Relaxed structures from a DFT study of the reaction O-H* + SiH3(NSi2H6) → O-SiH3* + disilazane (first ligand exchange) on α-cristobalite SiO2(101) with 4.9 single silanols per nm²

They can include metastable forms and reference structures, such as a clean host or a free molecule. Learned potentials proposed many of the starting structures, and made any amorphous part.

A slab (H25NO64Si35), relaxed in r2SCAN+rVV10 with the first 40 atoms held:
125
Lattice="12.8567 0 0 -2.0524 12.6918 0 0 0 25" pbc="T T F"
H 7.08 2.814 6
H 3.353 5.987 6
H -0.375 9.16 6
H 8.755 12.333 6
H 1.73 0.184 6.474
H 10.859 3.357 6.474
H 7.132 6.53 6.474
H 3.405 9.703 6.474
O 5.86 1.102 7.332
O 2.133 4.275 7.332
O 11.262 7.448 7.332
O 7.535 10.621 7.332
Si 6.589 2.542 7.355
Si 2.862 5.715 7.355
Si -0.866 8.888 7.355
Si 8.264 12.061 7.355
Si 2.254 0.295 7.843
O 9.267 0.518 7.774
Si 11.383 3.467 7.843
O 5.539 3.691 7.774
Si 7.656 6.64 7.843
O 1.812 6.864 7.774
Si 3.929 9.813 7.843
O 10.941 10.037 7.774
O 0 2.816 7.898
O 9.129 5.989 7.898
O 5.402 9.162 7.898
O 1.675 12.335 7.898
Si 5.232 0.017 8.345
O 2.383 1.84 8.29
Si 1.505 3.19 8.345
O 11.512 5.013 8.29
Si 10.634 6.363 8.345
O 7.785 8.186 8.29
Si 6.907 9.536 8.345
O 4.058 11.358 8.29
O 7.806 2.577 8.414
O 4.078 5.75 8.414
O 0.351 8.923 8.414
O 9.481 12.096 8.414
Si 10.776 11.238 8.846
Si 9.108 1.721 8.852
O 10.409 2.677 8.862
Si 5.377 4.892 8.854
O 6.68 5.847 8.864
Si 1.649 8.066 8.854
O 2.954 9.018 8.865
O -0.773 12.187 8.866
O 5.267 0.63 9.836
O 1.536 3.83 9.824
O 10.673 7.008 9.82
O 6.916 10.154 9.838
O 10.527 10.665 10.334
O 8.937 1.157 10.355
O 5.185 4.318 10.353
O 1.44 7.509 10.357
O 0.14 2.105 11.222
O 9.203 5.322 11.19
Si 9.994 6.734 11.249
Si 4.627 0.371 11.292
Si 0.884 3.543 11.266
O 5.474 8.503 11.288
Si 6.272 9.914 11.298
O 1.787 11.646 11.273
O 3.6 1.576 11.619
O -0.169 4.715 11.62
O 8.973 7.931 11.594
O 5.275 11.132 11.654
Si 9.427 1.372 11.885
Si 5.667 4.514 11.889
Si 1.914 7.67 11.896
Si 11.053 10.832 11.851
O -0.334 10.181 11.977
O 10.898 0.756 12.125
O 7.146 3.912 12.114
O 3.389 7.056 12.1
O 9.544 2.939 12.268
Si 8.689 4.303 12.349
O 5.77 6.076 12.282
O -1.655 12.383 12.276
O 5.78 0.387 12.42
Si 12.452 1.089 12.371
O 2.048 3.574 12.389
O 11.148 6.724 12.382
Si 4.923 7.447 12.393
O 2.009 9.22 12.356
O 7.444 9.898 12.414
Si 1.178 10.608 12.355
Si -0.397 5.854 12.749
O 8.377 0.609 12.836
Si 3.366 2.707 12.754
O 4.633 3.708 12.839
O 0.879 6.843 12.826
Si 8.768 9.04 12.759
O 10.032 10.048 12.829
Si 5.084 12.27 12.802
O -0.167 1.786 13.827
O 8.898 5.037 13.795
O 1.298 11.364 13.789
O 5.037 8.094 13.88
H 0.742 1.753 14.157
O 3.013 1.987 14.174
H 9.792 4.979 14.161
O -0.745 5.155 14.179
H 8.662 7.342 14.204
H 5.921 8.279 14.218
O 8.528 8.298 14.187
H 3.392 1.112 14.318
H -0.403 4.266 14.328
O 4.992 11.627 14.28
H -0.754 8.614 14.389
H 4.403 10.878 14.412
H 1.058 10.856 14.59
H 1.907 7.748 15.29
H 3.272 9.72 15.727
Si -0.848 9.136 15.768
H 10.99 10.208 15.864
Si 2.14 8.891 16.2
N 0.689 9.874 16.2
H 0.088 12.431 16.516
H -1.19 8.03 16.696
Si 0.637 11.268 17.255
H 2.457 8.401 17.564
H 2.029 11.553 17.682
H -0.21 11.012 18.445

A slab (H25NO64Si35), relaxed in r2SCAN+rVV10 with the first 40 atoms held:
125
Lattice="12.8567 0 0 -2.0524 12.6918 0 0 0 25" pbc="T T F"
H 7.08 2.814 6
H 3.353 5.987 6
H -0.375 9.16 6
H 8.755 12.333 6
H 1.73 0.184 6.474
H 10.859 3.357 6.474
H 7.132 6.53 6.474
H 3.405 9.703 6.474
O 5.86 1.102 7.332
O 2.133 4.275 7.332
O 11.262 7.448 7.332
O 7.535 10.621 7.332
Si 6.589 2.542 7.355
Si 2.862 5.715 7.355
Si -0.866 8.888 7.355
Si 8.264 12.061 7.355
Si 2.254 0.295 7.843
O 9.267 0.518 7.774
Si 11.383 3.467 7.843
O 5.539 3.691 7.774
Si 7.656 6.64 7.843
O 1.812 6.864 7.774
Si 3.929 9.813 7.843
O 10.941 10.037 7.774
O 0 2.816 7.898
O 9.129 5.989 7.898
O 5.402 9.162 7.898
O 1.675 12.335 7.898
Si 5.232 0.017 8.345
O 2.383 1.84 8.29
Si 1.505 3.19 8.345
O 11.512 5.013 8.29
Si 10.634 6.363 8.345
O 7.785 8.186 8.29
Si 6.907 9.536 8.345
O 4.058 11.358 8.29
O 7.806 2.577 8.414
O 4.078 5.75 8.414
O 0.351 8.923 8.414
O 9.481 12.096 8.414
Si 10.775 11.237 8.848
Si 9.107 1.72 8.853
O 10.408 2.677 8.862
Si 5.378 4.892 8.855
O 6.681 5.846 8.864
Si 1.65 8.067 8.854
O 2.954 9.019 8.864
O -0.774 12.188 8.866
O 5.269 0.634 9.835
O 1.526 3.823 9.829
O 10.667 7.005 9.822
O 6.922 10.171 9.827
O 10.53 10.652 10.331
O 8.935 1.155 10.356
O 5.184 4.329 10.358
O 1.448 7.516 10.36
O 0.107 2.123 11.241
O 9.204 5.32 11.204
O 5.476 8.5 11.247
Si 4.615 0.379 11.284
Si 0.871 3.55 11.273
Si 9.986 6.737 11.253
Si 6.26 9.92 11.273
O 1.758 11.663 11.251
O 3.6 1.595 11.605
O -0.164 4.739 11.626
O 8.957 7.931 11.592
O 5.246 11.126 11.622
Si 9.405 1.365 11.893
Si 5.656 4.528 11.897
Si 1.914 7.703 11.9
Si 11.038 10.825 11.855
O -0.349 10.182 12.011
O 10.875 0.753 12.15
O 7.135 3.927 12.13
O 3.389 7.096 12.126
O 9.52 2.931 12.277
O 5.758 6.09 12.296
O 2.009 9.256 12.342
O -1.677 12.383 12.256
O 5.761 0.381 12.422
Si 12.432 1.088 12.379
O 2.033 3.571 12.399
Si 8.681 4.305 12.362
O 11.14 6.741 12.387
Si 4.932 7.474 12.384
O 7.428 9.923 12.391
Si 1.164 10.637 12.354
Si -0.395 5.883 12.749
Si 8.736 9.046 12.748
O 8.345 0.596 12.83
Si 3.359 2.712 12.753
O 4.618 3.723 12.842
O 0.873 6.881 12.829
O 10.014 10.037 12.828
Si 5.058 12.246 12.787
O -0.171 1.76 13.845
O 8.9 5.03 13.81
O 5.102 8.175 13.845
O 1.291 11.424 13.767
H 0.746 1.739 14.154
O 3.02 1.972 14.165
H 9.797 4.974 14.169
O -0.731 5.194 14.189
H 8.678 7.388 14.248
H 6.003 8.23 14.191
O 8.414 8.313 14.164
O 4.947 11.552 14.243
H 3.41 1.098 14.291
H 4.663 10.633 14.274
H -0.367 4.317 14.352
H 0.947 11.011 14.585
H -0.829 8.479 14.959
H -1.718 11.429 14.969
H 1.588 8.304 15.282
Si 0.299 8.68 15.903
N 0.343 10.395 16.272
Si -1.186 11.255 16.337
H 1.97 12.421 16.728
H -0.911 12.58 16.946
H 2.849 10.163 16.975
H 0.076 7.868 17.125
H 10.686 10.516 17.162
Si 1.68 11.046 17.198
H 1.363 11.091 18.646

A slab (H25NO64Si35), relaxed in r2SCAN+rVV10 with the first 40 atoms held:
125
Lattice="12.8567 0 0 -2.0524 12.6918 0 0 0 25" pbc="T T F"
H 7.08 2.814 6
H 3.353 5.987 6
H -0.375 9.16 6
H 8.755 12.333 6
H 1.73 0.184 6.474
H 10.859 3.357 6.474
H 7.132 6.53 6.474
H 3.405 9.703 6.474
O 5.86 1.102 7.332
O 2.133 4.275 7.332
O 11.262 7.448 7.332
O 7.535 10.621 7.332
Si 6.589 2.542 7.355
Si 2.862 5.715 7.355
Si -0.866 8.888 7.355
Si 8.264 12.061 7.355
Si 2.254 0.295 7.843
O 9.267 0.518 7.774
Si 11.383 3.467 7.843
O 5.539 3.691 7.774
Si 7.656 6.64 7.843
O 1.812 6.864 7.774
Si 3.929 9.813 7.843
O 10.941 10.037 7.774
O 0 2.816 7.898
O 9.129 5.989 7.898
O 5.402 9.162 7.898
O 1.675 12.335 7.898
Si 5.232 0.017 8.345
O 2.383 1.84 8.29
Si 1.505 3.19 8.345
O 11.512 5.013 8.29
Si 10.634 6.363 8.345
O 7.785 8.186 8.29
Si 6.907 9.536 8.345
O 4.058 11.358 8.29
O 7.806 2.577 8.414
O 4.078 5.75 8.414
O 0.351 8.923 8.414
O 9.481 12.096 8.414
Si 9.105 1.72 8.852
O 10.407 2.675 8.863
Si 5.378 4.889 8.85
O 6.678 5.849 8.863
Si 1.651 8.065 8.854
O 2.952 9.022 8.863
Si 10.78 11.238 8.854
O -0.775 12.194 8.863
O 5.242 0.662 9.822
O 1.522 3.835 9.823
O 10.652 7.012 9.82
O 6.912 10.189 9.822
O 5.197 4.28 10.335
O 8.918 1.151 10.354
O 1.466 7.489 10.353
O 10.593 10.669 10.357
O 0.047 2.198 11.246
O 9.162 5.381 11.236
O 5.415 8.578 11.243
Si 4.558 0.444 11.262
Si 0.838 3.611 11.261
Si 9.965 6.787 11.257
Si 6.229 9.978 11.265
O 1.712 11.724 11.257
O 3.552 1.666 11.584
O -0.173 4.829 11.581
O 8.959 8.009 11.578
O 5.24 11.206 11.608
Si 9.382 1.39 11.888
Si 5.655 4.542 11.867
Si 1.92 7.717 11.893
Si 11.05 10.893 11.896
O 5.772 6.125 12.143
O 10.847 0.775 12.159
O 9.506 2.96 12.237
O 7.121 3.942 12.168
O 3.387 7.11 12.172
O 2.035 9.288 12.244
O -0.338 10.29 12.17
O -1.692 12.463 12.258
O 5.716 0.476 12.391
Si 12.395 1.153 12.385
O 1.992 3.636 12.397
Si 8.669 4.333 12.379
O 11.12 6.802 12.39
Si 4.941 7.489 12.352
O 7.392 9.977 12.393
Si 1.212 10.668 12.39
Si 3.324 2.783 12.739
Si -0.412 5.941 12.738
Si 8.718 9.117 12.737
O 8.319 0.63 12.842
O 4.587 3.791 12.825
O 0.855 6.942 12.835
O 9.984 10.117 12.839
Si 4.995 12.327 12.756
O -0.224 1.834 13.847
O 8.918 5.012 13.838
O 5.227 8.095 13.836
O 1.461 11.332 13.857
O -0.767 5.207 14.148
H 6.162 8.156 14.089
O 8.355 8.378 14.145
H 0.68 1.786 14.186
O 2.989 2.062 14.16
H 9.826 4.974 14.17
H 2.37 11.286 14.185
O 4.619 11.649 14.184
H 3.406 1.215 14.345
H -0.374 4.344 14.319
H 8.741 7.512 14.322
H 5.19 10.982 14.582
H 6.166 5.452 14.852
H 3.969 6.05 15.712
H 5.808 9.86 15.997
Si 5.396 5.857 16.051
H 8.534 6.474 16.503
H 3.771 8.631 16.451
N 6.048 7.32 16.735
Si 5.182 8.811 16.855
H 5.527 4.762 17.049
Si 7.653 7.268 17.4
H 8.162 8.656 17.508
H 5.249 9.331 18.245
H 7.676 6.633 18.741

A slab (H25NO64Si35), relaxed in r2SCAN+rVV10 with the first 40 atoms held:
125
Lattice="12.8567 0 0 -2.0524 12.6918 0 0 0 25" pbc="T T F"
H 7.08 2.814 6
H 3.353 5.987 6
H -0.375 9.16 6
H 8.755 12.333 6
H 1.73 0.184 6.474
H 10.859 3.357 6.474
H 7.132 6.53 6.474
H 3.405 9.703 6.474
O 5.86 1.102 7.332
O 2.133 4.275 7.332
O 11.262 7.448 7.332
O 7.535 10.621 7.332
Si 6.589 2.542 7.355
Si 2.862 5.715 7.355
Si -0.866 8.888 7.355
Si 8.264 12.061 7.355
Si 2.254 0.294 7.843
O 9.266 0.518 7.774
Si 11.383 3.467 7.843
O 5.539 3.691 7.774
Si 7.656 6.64 7.843
O 1.812 6.864 7.774
Si 3.929 9.813 7.843
O 10.942 10.037 7.774
O 0 2.816 7.898
O 9.129 5.989 7.898
O 5.402 9.162 7.898
O 1.675 12.335 7.898
Si 5.232 0.017 8.345
O 2.383 1.84 8.29
Si 1.505 3.19 8.345
O 11.512 5.013 8.29
Si 10.634 6.363 8.345
O 7.785 8.186 8.29
Si 6.907 9.536 8.345
O 4.058 11.358 8.29
O 7.806 2.577 8.414
O 4.078 5.75 8.414
O 0.351 8.923 8.414
O 9.48 12.096 8.414
Si 10.776 11.238 8.846
Si 9.108 1.72 8.853
O 10.409 2.676 8.863
Si 5.377 4.892 8.855
O 6.68 5.847 8.864
Si 1.649 8.066 8.853
O 2.954 9.018 8.865
O -0.773 12.188 8.866
O 5.266 0.63 9.837
O 1.535 3.829 9.825
O 10.674 7.008 9.82
O 6.918 10.157 9.837
O 10.529 10.663 10.333
O 8.936 1.158 10.356
O 5.184 4.32 10.354
O 1.441 7.508 10.356
O 0.143 2.105 11.228
O 9.211 5.318 11.193
Si 4.63 0.372 11.294
Si 0.887 3.543 11.269
Si 9.998 6.732 11.251
O 5.48 8.501 11.284
Si 6.276 9.913 11.296
O 1.788 11.647 11.276
O 3.604 1.577 11.624
O -0.165 4.715 11.626
O 8.974 7.927 11.597
O 5.276 11.127 11.655
Si 11.057 10.828 11.85
Si 9.429 1.369 11.886
Si 5.67 4.514 11.888
Si 1.92 7.67 11.893
O -0.33 10.178 11.976
O 10.901 0.751 12.121
O 7.15 3.909 12.106
O 3.394 7.054 12.093
O 9.546 2.935 12.272
Si 8.691 4.3 12.349
O 5.777 6.076 12.284
O -1.651 12.379 12.274
O 5.785 0.388 12.42
Si 12.454 1.085 12.372
O 2.052 3.575 12.39
O 11.153 6.727 12.382
Si 4.928 7.446 12.389
O 2.017 9.22 12.351
O 7.448 9.899 12.412
Si 1.182 10.606 12.355
O 8.381 0.604 12.837
Si 3.37 2.71 12.757
O 4.638 3.71 12.84
Si -0.391 5.858 12.751
O 0.886 6.845 12.825
Si 8.771 9.039 12.759
O 10.037 10.044 12.828
Si 5.086 12.266 12.802
O -0.168 1.773 13.832
O 8.894 5.033 13.796
O 1.302 11.356 13.792
O 5.04 8.097 13.876
H 0.74 1.736 14.165
O 3.018 1.998 14.18
H 9.783 4.967 14.171
O -0.739 5.168 14.185
H 8.666 7.345 14.208
H 5.924 8.267 14.22
O 8.527 8.301 14.188
H 3.415 1.134 14.342
O 4.99 11.621 14.28
H -0.376 4.291 14.351
H -0.759 8.615 14.395
H 4.426 10.852 14.4
H 1.059 10.85 14.592
H 1.882 7.745 15.3
Si -0.866 9.155 15.767
H 3.263 9.701 15.766
H 10.988 10.244 15.835
Si 2.117 8.879 16.221
N 0.675 9.874 16.212
H 0.154 12.454 16.494
H -1.24 8.066 16.702
Si 0.629 11.275 17.259
H 2.416 8.374 17.584
H 2.009 11.514 17.745
H -0.279 11.054 18.411

A slab (H16O64Si32), relaxed in r2SCAN+rVV10 with the first 40 atoms held:
112
Lattice="12.8567 0 0 -2.0524 12.6918 0 0 0 25" pbc="T T F"
H 7.08 2.814 6
H 3.353 5.987 6
H -0.375 9.16 6
H 8.755 12.333 6
H 1.73 0.184 6.474
H 10.859 3.357 6.474
H 7.132 6.53 6.474
H 3.405 9.703 6.474
O 5.86 1.102 7.332
O 2.133 4.275 7.332
O 11.262 7.448 7.332
O 7.535 10.621 7.332
Si 6.589 2.542 7.355
Si 2.862 5.715 7.355
Si -0.866 8.888 7.355
Si 8.264 12.061 7.355
Si 2.254 0.294 7.843
O 9.266 0.518 7.774
Si 11.383 3.467 7.843
O 5.539 3.691 7.774
Si 7.656 6.64 7.843
O 1.812 6.864 7.774
Si 3.929 9.813 7.843
O 10.942 10.037 7.774
O 0 2.816 7.898
O 9.129 5.989 7.898
O 5.402 9.162 7.898
O 1.675 12.335 7.898
Si 5.232 0.017 8.345
O 2.383 1.84 8.29
Si 1.505 3.19 8.345
O 11.512 5.013 8.29
Si 10.634 6.363 8.345
O 7.785 8.186 8.29
Si 6.907 9.536 8.345
O 4.058 11.358 8.29
O 7.806 2.577 8.414
O 4.078 5.75 8.414
O 0.351 8.923 8.414
O 9.48 12.096 8.414
Si 10.775 11.237 8.849
Si 9.107 1.72 8.852
O 10.408 2.677 8.863
Si 5.378 4.893 8.855
O 6.68 5.847 8.863
Si 1.649 8.066 8.855
O 2.953 9.02 8.864
O -0.774 12.187 8.866
O 5.26 0.624 9.84
O 1.533 3.826 9.827
O 10.667 7.007 9.821
O 6.925 10.179 9.823
O 10.531 10.659 10.336
O 8.931 1.153 10.353
O 5.187 4.33 10.358
O 1.451 7.511 10.361
O 0.118 2.127 11.24
O 9.209 5.33 11.213
O 5.477 8.512 11.237
Si 4.618 0.393 11.3
Si 0.876 3.559 11.271
Si 9.993 6.746 11.257
Si 6.263 9.93 11.268
O 1.743 11.686 11.3
O 3.614 1.618 11.618
O -0.159 4.75 11.614
O 8.97 7.945 11.596
O 5.249 11.135 11.617
Si 9.411 1.365 11.886
Si 5.669 4.538 11.892
Si 1.922 7.691 11.9
Si 11.04 10.832 11.86
O -0.348 10.181 12.009
O 10.884 0.752 12.129
O 7.143 3.928 12.123
O 3.402 7.095 12.121
O 9.53 2.932 12.265
O 5.78 6.103 12.279
O 2.015 9.247 12.339
O -1.667 12.389 12.265
O 5.771 0.394 12.429
Si 12.436 1.093 12.376
O 2.036 3.589 12.397
Si 8.69 4.304 12.363
O 11.152 6.752 12.387
Si 4.945 7.48 12.374
O 7.431 9.936 12.385
Si 1.164 10.619 12.365
Si -0.391 5.883 12.75
Si 8.737 9.06 12.749
O 8.356 0.598 12.83
Si 3.367 2.741 12.759
O 4.626 3.751 12.846
O 0.884 6.876 12.837
O 10.017 10.049 12.839
Si 5.066 12.251 12.787
O -0.185 1.772 13.839
O 8.906 5.013 13.817
O 5.125 8.181 13.835
O 1.288 11.361 13.813
H 0.723 1.735 14.172
O 3.023 2.021 14.179
H 9.799 4.944 14.183
O -0.742 5.177 14.174
H 6.025 8.2 14.187
O 8.393 8.328 14.161
O 4.938 11.548 14.236
H 8.702 7.422 14.275
H 4.782 10.598 14.257
H 3.463 1.183 14.359
H -0.355 4.313 14.35
H 1.165 10.832 14.604

A slab (H18O64Si33), relaxed in r2SCAN+rVV10 with the first 40 atoms held:
115
Lattice="12.8567 0 0 -2.0524 12.6918 0 0 0 25" pbc="T T F"
H 7.08 2.814 6
H 3.353 5.987 6
H -0.375 9.16 6
H 8.755 12.333 6
H 1.73 0.184 6.474
H 10.859 3.357 6.474
H 7.132 6.53 6.474
H 3.405 9.703 6.474
O 5.86 1.102 7.332
O 2.133 4.275 7.332
O 11.262 7.448 7.332
O 7.535 10.621 7.332
Si 6.589 2.542 7.355
Si 2.862 5.715 7.355
Si -0.866 8.888 7.355
Si 8.264 12.061 7.355
Si 2.254 0.295 7.843
O 9.267 0.518 7.774
Si 11.383 3.467 7.843
O 5.539 3.691 7.774
Si 7.656 6.64 7.843
O 1.812 6.864 7.774
Si 3.929 9.813 7.843
O 10.941 10.037 7.774
O 0 2.816 7.898
O 9.129 5.989 7.898
O 5.402 9.162 7.898
O 1.675 12.335 7.898
Si 5.232 0.017 8.345
O 2.383 1.84 8.29
Si 1.505 3.19 8.345
O 11.512 5.013 8.29
Si 10.634 6.363 8.345
O 7.785 8.186 8.29
Si 6.907 9.536 8.345
O 4.058 11.358 8.29
O 7.806 2.577 8.414
O 4.078 5.75 8.414
O 0.351 8.923 8.414
O 9.481 12.096 8.414
Si 10.775 11.237 8.85
Si 9.107 1.72 8.853
O 10.408 2.677 8.863
Si 5.379 4.894 8.852
O 6.681 5.848 8.863
Si 1.65 8.065 8.854
O 2.952 9.021 8.864
O -0.774 12.187 8.866
O 5.24 0.626 9.843
O 1.531 3.823 9.827
O 10.668 7.009 9.82
O 6.935 10.18 9.82
O 10.529 10.665 10.339
O 8.927 1.154 10.354
O 5.195 4.329 10.355
O 1.46 7.496 10.356
O 0.108 2.124 11.237
O 9.218 5.326 11.212
O 5.46 8.522 11.219
Si 4.599 0.397 11.307
Si 0.865 3.556 11.266
Si 9.994 6.747 11.256
Si 6.259 9.932 11.258
O 1.734 11.686 11.306
O -0.17 4.75 11.603
O 8.964 7.942 11.591
O 5.252 11.145 11.595
O 3.606 1.625 11.652
Si 9.405 1.361 11.889
Si 5.679 4.552 11.886
Si 1.926 7.686 11.896
Si 11.036 10.833 11.865
O -0.352 10.185 12.01
O 10.876 0.747 12.132
O 7.148 3.937 12.133
O 3.407 7.093 12.134
O 9.524 2.926 12.273
O 5.794 6.118 12.261
O 2.022 9.246 12.308
O -1.675 12.389 12.278
O 5.762 0.399 12.431
Si 12.429 1.093 12.377
O 2.022 3.589 12.396
Si 8.697 4.306 12.367
O 11.153 6.759 12.385
Si 4.949 7.49 12.366
O 7.418 9.93 12.386
Si 1.161 10.609 12.371
Si -0.392 5.882 12.743
Si 8.73 9.056 12.745
O 8.348 0.588 12.831
Si 3.365 2.772 12.771
O 4.629 3.777 12.84
O 0.886 6.87 12.831
O 10.006 10.047 12.835
Si 5.053 12.246 12.772
O -0.198 1.786 13.836
O 8.923 5.02 13.817
O 5.163 8.196 13.821
O 1.25 11.264 13.836
H 0.7 1.732 14.19
O 3.02 2.125 14.224
H 9.825 4.971 14.166
O -0.748 5.165 14.162
H 6.067 8.173 14.167
O 8.378 8.317 14.153
H 4.928 10.556 14.231
O 4.859 11.517 14.203
H -0.389 4.283 14.314
H 8.696 7.414 14.268
H 3.677 1.569 14.655
Si 1.721 11.316 15.399
H 2.36 12.634 15.645
H 2.67 10.225 15.707
H 0.521 11.206 16.259

A slab (H18O64Si33), relaxed in r2SCAN+rVV10 with the first 40 atoms held:
115
Lattice="12.8567 0 0 -2.0524 12.6918 0 0 0 25" pbc="T T F"
H 7.08 2.814 6
H 3.353 5.987 6
H -0.375 9.16 6
H 8.755 12.333 6
H 1.73 0.184 6.474
H 10.859 3.357 6.474
H 7.132 6.53 6.474
H 3.405 9.703 6.474
O 5.86 1.102 7.332
O 2.133 4.275 7.332
O 11.262 7.448 7.332
O 7.535 10.621 7.332
Si 6.589 2.542 7.355
Si 2.862 5.715 7.355
Si -0.866 8.888 7.355
Si 8.264 12.061 7.355
Si 2.254 0.295 7.843
O 9.267 0.518 7.774
Si 11.383 3.467 7.843
O 5.539 3.691 7.774
Si 7.656 6.64 7.843
O 1.812 6.864 7.774
Si 3.929 9.813 7.843
O 10.941 10.037 7.774
O 0 2.816 7.898
O 9.129 5.989 7.898
O 5.402 9.162 7.898
O 1.675 12.335 7.898
Si 5.232 0.017 8.345
O 2.383 1.84 8.29
Si 1.505 3.19 8.345
O 11.512 5.013 8.29
Si 10.634 6.363 8.345
O 7.785 8.186 8.29
Si 6.907 9.536 8.345
O 4.058 11.358 8.29
O 7.806 2.577 8.414
O 4.078 5.75 8.414
O 0.351 8.923 8.414
O 9.481 12.096 8.414
Si 9.107 1.721 8.85
O 10.408 2.676 8.863
Si 5.378 4.891 8.853
O 6.679 5.848 8.863
Si 1.65 8.065 8.853
O 2.952 9.02 8.864
Si 10.779 11.238 8.852
O -0.774 12.192 8.864
O 5.255 0.651 9.827
O 1.529 3.835 9.822
O 10.664 7.01 9.82
O 6.902 10.168 9.832
O 5.19 4.304 10.347
O 8.927 1.151 10.351
O 1.453 7.493 10.352
O 10.574 10.669 10.35
O 0.083 2.169 11.238
O 9.174 5.369 11.222
O 1.743 11.685 11.248
Si 4.583 0.409 11.268
Si 0.859 3.59 11.263
Si 9.979 6.774 11.255
O 5.455 8.539 11.299
Si 6.251 9.948 11.291
O 3.565 1.619 11.595
O -0.164 4.794 11.595
O 8.975 7.993 11.578
O 5.255 11.173 11.637
Si 9.408 1.389 11.879
Si 5.662 4.524 11.882
Si 1.927 7.691 11.89
Si 11.058 10.874 11.883
O 10.871 0.767 12.143
O 7.137 3.919 12.135
O 3.393 7.071 12.127
O -0.328 10.253 12.101
O 9.533 2.958 12.235
O 5.777 6.092 12.238
O 2.048 9.257 12.274
O -1.669 12.438 12.263
O 5.736 0.431 12.402
Si 12.421 1.132 12.379
O 2.02 3.613 12.39
Si 8.679 4.322 12.363
O 11.133 6.776 12.389
Si 4.934 7.46 12.401
O 7.43 9.967 12.398
Si 1.213 10.633 12.368
Si 3.339 2.744 12.741
Si -0.402 5.914 12.744
Si 8.745 9.094 12.747
O 8.345 0.634 12.836
O 4.613 3.736 12.831
O 0.867 6.912 12.834
O 10.014 10.095 12.842
Si 5.035 12.313 12.767
O -0.204 1.817 13.84
O 8.907 5.007 13.825
O 1.405 11.317 13.838
O 5.105 8.071 13.893
H 0.7 1.775 14.18
O 2.989 2.016 14.157
H 9.81 4.96 14.168
O -0.755 5.188 14.158
H 6.007 8.167 14.223
O 8.419 8.345 14.152
O 4.785 11.641 14.211
H 3.36 1.14 14.305
H -0.374 4.318 14.32
H 8.741 7.444 14.265
H 2.246 11.139 14.272
H 6.704 10.312 15.297
Si 5.526 11.154 15.598
H 4.529 10.381 16.37
H 5.949 12.346 16.37

A slab (H18O64Si33), relaxed in r2SCAN+rVV10 with the first 40 atoms held:
115
Lattice="12.8567 0 0 -2.0524 12.6918 0 0 0 25" pbc="T T F"
H 7.08 2.814 6
H 3.353 5.987 6
H -0.375 9.16 6
H 8.755 12.333 6
H 1.73 0.184 6.474
H 10.859 3.357 6.474
H 7.132 6.53 6.474
H 3.405 9.703 6.474
O 5.86 1.102 7.332
O 2.133 4.275 7.332
O 11.262 7.448 7.332
O 7.535 10.621 7.332
Si 6.589 2.542 7.355
Si 2.862 5.715 7.355
Si -0.866 8.888 7.355
Si 8.264 12.061 7.355
Si 2.254 0.295 7.843
O 9.267 0.518 7.774
Si 11.383 3.467 7.843
O 5.539 3.691 7.774
Si 7.656 6.64 7.843
O 1.812 6.864 7.774
Si 3.929 9.813 7.843
O 10.941 10.037 7.774
O 0 2.816 7.898
O 9.129 5.989 7.898
O 5.402 9.162 7.898
O 1.675 12.335 7.898
Si 5.232 0.017 8.345
O 2.383 1.84 8.29
Si 1.505 3.19 8.345
O 11.512 5.013 8.29
Si 10.634 6.363 8.345
O 7.785 8.186 8.29
Si 6.907 9.536 8.345
O 4.058 11.358 8.29
O 7.806 2.577 8.414
O 4.078 5.75 8.414
O 0.351 8.923 8.414
O 9.481 12.096 8.414
Si 9.108 1.721 8.85
Si 10.776 11.237 8.849
O 10.408 2.678 8.862
Si 5.378 4.891 8.852
O 6.679 5.848 8.863
Si 1.651 8.066 8.856
O 2.952 9.022 8.864
O -0.774 12.188 8.866
O 5.259 0.632 9.837
O 1.532 3.833 9.823
O 10.666 7.012 9.819
O 6.909 10.174 9.827
O 8.937 1.152 10.35
O 5.191 4.3 10.345
O 10.535 10.665 10.34
O 1.464 7.509 10.363
O 0.112 2.145 11.24
O 9.187 5.356 11.212
Si 4.601 0.408 11.289
Si 0.87 3.577 11.266
Si 9.984 6.766 11.253
O 5.454 8.545 11.284
Si 6.254 9.954 11.283
O 1.727 11.701 11.286
O 3.595 1.632 11.605
O -0.163 4.772 11.602
O 8.97 7.973 11.587
O 5.26 11.178 11.627
Si 9.419 1.386 11.878
Si 5.671 4.529 11.876
Si 1.927 7.697 11.905
Si 11.043 10.847 11.864
O -0.345 10.199 12.019
O 10.884 0.764 12.139
O 7.144 3.92 12.128
O 9.544 2.955 12.239
O 5.785 6.099 12.216
O 3.4 7.095 12.151
O 2.02 9.259 12.326
O -1.664 12.407 12.26
O 5.75 0.416 12.426
Si 12.438 1.109 12.377
O 2.032 3.613 12.393
Si 8.687 4.317 12.357
O 11.14 6.765 12.385
Si 4.95 7.47 12.394
O 7.434 9.965 12.389
Si 1.17 10.629 12.362
Si 3.357 2.754 12.749
Si -0.398 5.899 12.743
Si 8.737 9.083 12.747
O 8.353 0.638 12.828
O 4.623 3.755 12.838
O 0.873 6.894 12.837
O 10.017 10.069 12.844
Si 5.058 12.3 12.78
O -0.178 1.788 13.84
O 8.91 5.014 13.815
O 1.311 11.366 13.813
O 5.163 8.076 13.883
H 0.733 1.762 14.165
O 3.006 2.028 14.165
H 9.812 4.967 14.161
O -0.754 5.181 14.162
H 6.075 8.166 14.191
O 8.388 8.342 14.154
O 4.922 11.611 14.215
H 3.416 1.172 14.331
H -0.377 4.31 14.326
H 8.703 7.439 14.27
H 1.462 10.799 14.574
H 3.277 9.926 15.239
Si 4.386 10.859 15.554
H 5.499 10.113 16.176
H 3.876 11.881 16.501
